Relaxed structures from a DFT study of rock-salt MgO with 4 Be for Mg in 16 formula units; one quasi-random cell, (001) film at +2% biaxial strain

They can include metastable forms, forms that only their symmetry keeps from distorting, and reference structures, such as a clean host or a free molecule. Many lattices were held, and may come from another functional. Learned potentials proposed many of the starting structures, and made any amorphous part.

A crystal, started in the rock salt structure (4 Be, 12 Mg and 16 O atoms), loosely relaxed in PBEsol while clamped as a (001) film:
32
Lattice="4.3553 4.2458 4.0346 4.2533 4.3514 -4.2365 -4.2492 4.2453 -4.1416" pbc="T T T"
Be 0.452 8.056 -7.797
O 2.266 8.574 -4.584
Mg 0.195 8.492 -4.456
O -0.074 6.35 -4.412
Mg 2.287 10.713 -4.372
Mg 2.293 6.415 -4.253
O 2.047 4.374 -4.216
Mg 4.362 8.696 -4.229
O 0.267 8.453 -2.377
O 4.25 4.418 -2.324
Mg 4.417 6.459 -2.281
O -0.051 4.284 -2.17
Mg 2.241 4.283 -2.217
Mg -0.032 6.372 -2.23
O 2.133 6.559 -2.195
O 4.376 8.73 -2.221
O 2.36 10.675 -2.247
O -1.836 2.227 -2.091
Be 3.84 10.178 -1.908
Be -1.554 3.781 -1.779
Be 1.668 8.059 -1.786
O 2.009 8.405 -0.255
O 4.407 6.417 -0.199
Mg 4.385 8.478 -0.183
O 0.094 2.306 -0.059
O 2.231 4.333 -0.136
Mg 2.331 6.323 -0.079
O 0.161 6.484 -0.087
Mg 2.083 2.156 -0.02
Mg 4.564 6.24 1.933
O 2.23 2.308 1.966
Mg 2.299 4.329 2.012

A crystal, started in the rock salt structure (4 Be, 12 Mg and 16 O atoms), relaxed in PBEsol while clamped as a (001) film:
32
Lattice="4.2564 4.2448 4.0357 4.3522 4.3524 -4.2376 -4.1503 4.2463 -4.1427" pbc="T T T"
O 0.349 8.61 -6.441
O -1.793 6.488 -6.248
Be 1.878 8.123 -6.065
O 2.256 8.593 -4.592
O 0.112 6.397 -4.345
Mg 0.207 8.584 -4.258
Mg 2.335 10.633 -4.344
Mg 2.402 6.519 -4.214
Mg 0.076 4.277 -4.133
O 2.543 4.385 -4.131
Be 4.163 12.358 -3.878
O 0.295 4.365 -2.153
Mg 0.04 6.39 -2.19
O 2.23 6.649 -2.163
Mg 4.46 6.592 -2.235
O 0.318 8.562 -2.248
O 4.52 8.787 -2.187
Mg 0.175 2.23 -2.051
O -1.922 2.281 -2.06
Mg 2.277 4.346 -2.085
Be 3.917 10.2 -1.836
Be 1.754 8.177 -1.722
O 2.279 8.529 -0.294
Mg 0.078 4.378 -0.067
O 2.296 4.422 -0.072
O 0.096 6.509 -0.114
O 4.418 6.48 -0.149
Mg 2.073 2.097 0.024
O 0.089 2.363 -0.012
Mg 2.234 6.471 -0.027
O 2.177 2.351 2.005
Mg 2.272 4.38 2.023

A crystal, started in the rock salt structure (4 Be, 12 Mg and 16 O atoms), relaxed in r2SCAN+rVV10 while clamped as a (001) film:
32
Lattice="4.2375 4.2238 4.0157 4.3372 4.3343 -4.2249 -4.1287 4.2256 -4.1253" pbc="T T T"
O 0.351 8.574 -6.416
O -1.778 6.465 -6.227
Be 1.871 8.081 -6.033
O 2.252 8.553 -4.572
O 0.116 6.368 -4.327
Mg 2.33 10.583 -4.335
Mg 2.4 6.488 -4.201
Mg 0.209 8.546 -4.244
Mg 0.09 4.259 -4.118
O 2.525 4.364 -4.117
Be 4.137 12.291 -3.856
Mg 0.043 6.359 -2.187
O 2.224 6.607 -2.158
Mg 4.446 6.564 -2.234
O 0.32 8.521 -2.245
O 4.508 8.746 -2.188
O -1.91 2.271 -2.053
O 0.294 4.344 -2.145
Mg 2.267 4.336 -2.077
Mg 0.18 2.222 -2.046
Be 3.894 10.14 -1.828
Be 1.743 8.132 -1.716
O 2.287 8.493 -0.311
O 4.403 6.449 -0.155
Mg 0.082 4.358 -0.07
O 2.287 4.402 -0.074
O 0.1 6.481 -0.121
Mg 2.067 2.092 0.021
O 0.091 2.351 -0.015
Mg 2.233 6.444 -0.031
O 2.168 2.339 1.994
Mg 2.264 4.36 2.009

A crystal, started in the rock salt structure (4 Be, 12 Mg and 16 O atoms), relaxed in LDA while clamped as a (001) film:
32
Lattice="4.2002 4.1927 3.9942 4.2913 4.2949 -4.1809 -4.1032 4.1978 -4.0938" pbc="T T T"
O 0.328 8.51 -6.355
O -1.782 6.406 -6.169
Be 1.856 8.037 -5.998
O 2.223 8.489 -4.526
O 0.11 6.322 -4.289
Mg 2.296 10.508 -4.278
Mg 2.354 6.437 -4.162
Mg 0.197 8.48 -4.205
Mg 0.075 4.226 -4.082
O 2.495 4.326 -4.081
Be 4.108 12.222 -3.833
Mg 0.036 6.313 -2.158
Mg 4.393 6.506 -2.199
O 0.301 8.457 -2.209
O 4.449 8.671 -2.151
O 0.282 4.309 -2.122
Mg 2.248 4.294 -2.057
O 2.195 6.563 -2.127
Mg 0.17 2.2 -2.025
O -1.907 2.253 -2.036
Be 3.868 10.083 -1.814
Be 1.731 8.083 -1.696
O 2.236 8.425 -0.268
Mg 0.068 4.323 -0.063
O 2.259 4.357 -0.065
O 0.09 6.431 -0.101
O 4.351 6.395 -0.136
Mg 2.049 2.079 0.024
O 0.081 2.325 -0.011
Mg 2.199 6.387 -0.02
O 2.148 2.316 1.987
Mg 2.241 4.326 2.004
